Relaxed structures: LaPdNi4

In LaPdNi4, every Ni atom was replaced by Co, Cu or Pt. Each began in the structure of LaPdNi4, and the atoms and the lattice relaxed within its symmetry.

LaPdNi4 (Cmmm), spin-polarized, relaxed in HSE06 (doubtful):
{"group": "Cmmm", "cell": {"a": 4.867, "b": 9.642, "c": 4.03}, "sites": [["La", "2a", 0, 0, 0], ["Ni", "4f", 0.25, 0.25, 0.5], ["Ni", "4i", 0, 0.3093, 0], ["Pd", "2c", 0, 0.5, 0.5]]}

LaPdCo4 (Cmmm), spin-polarized, relaxed in r2SCAN:
{"group": "Cmmm", "cell": {"a": 4.781, "b": 9.741, "c": 3.999}, "sites": [["Co", "4f", 0.25, 0.25, 0.5], ["Co", "4i", 0, 0.3018, 0], ["La", "2a", 0, 0, 0], ["Pd", "2c", 0, 0.5, 0.5]]}

LaPdCo4 (Cmmm), spin-polarized, relaxed in PBEsol:
{"group": "Cmmm", "cell": {"a": 4.741, "b": 9.408, "c": 3.975}, "sites": [["Co", "4f", 0.25, 0.25, 0.5], ["Co", "4i", 0, 0.3016, 0], ["La", "2a", 0, 0, 0], ["Pd", "2c", 0, 0.5, 0.5]]}

LaPdCu4 (Cmmm), relaxed in PBEsol:
{"group": "Cmmm", "cell": {"a": 4.966, "b": 9.283, "c": 4.048}, "sites": [["Cu", "4f", 0.25, 0.25, 0.5], ["Cu", "4i", 0, 0.3191, 0], ["La", "2a", 0, 0, 0], ["Pd", "2c", 0, 0.5, 0.5]]}

LaPdPt4 (Cmmm), relaxed in r2SCAN:
{"group": "Cmmm", "cell": {"a": 5.408, "b": 9.392, "c": 4.404}, "sites": [["La", "2a", 0, 0, 0], ["Pd", "2c", 0, 0.5, 0.5], ["Pt", "4f", 0.25, 0.25, 0.5], ["Pt", "4i", 0, 0.3313, 0]]}

LaPdPt4 (Cmmm), relaxed in HSE06:
{"group": "Cmmm", "cell": {"a": 5.389, "b": 9.436, "c": 4.379}, "sites": [["La", "2a", 0, 0, 0], ["Pd", "2c", 0, 0.5, 0.5], ["Pt", "4f", 0.25, 0.25, 0.5], ["Pt", "4i", 0, 0.331, 0]]}

LaPdPt4 (Cmmm), held on the lattice of LaPdNi4, relaxed in r2SCAN:
{"group": "Cmmm", "cell": {"a": 4.87, "b": 9.164, "c": 4.003}, "sites": [["La", "2a", 0, 0, 0], ["Pd", "2c", 0, 0.5, 0.5], ["Pt", "4f", 0.25, 0.25, 0.5], ["Pt", "4i", 0, 0.3386, 0]]}

LaPdPt4 (Cmmm), held on the lattice of LaPdNi4, relaxed in PBEsol:
{"group": "Cmmm", "cell": {"a": 4.835, "b": 9.05, "c": 3.982}, "sites": [["La", "2a", 0, 0, 0], ["Pd", "2c", 0, 0.5, 0.5], ["Pt", "4f", 0.25, 0.25, 0.5], ["Pt", "4i", 0, 0.3385, 0]]}
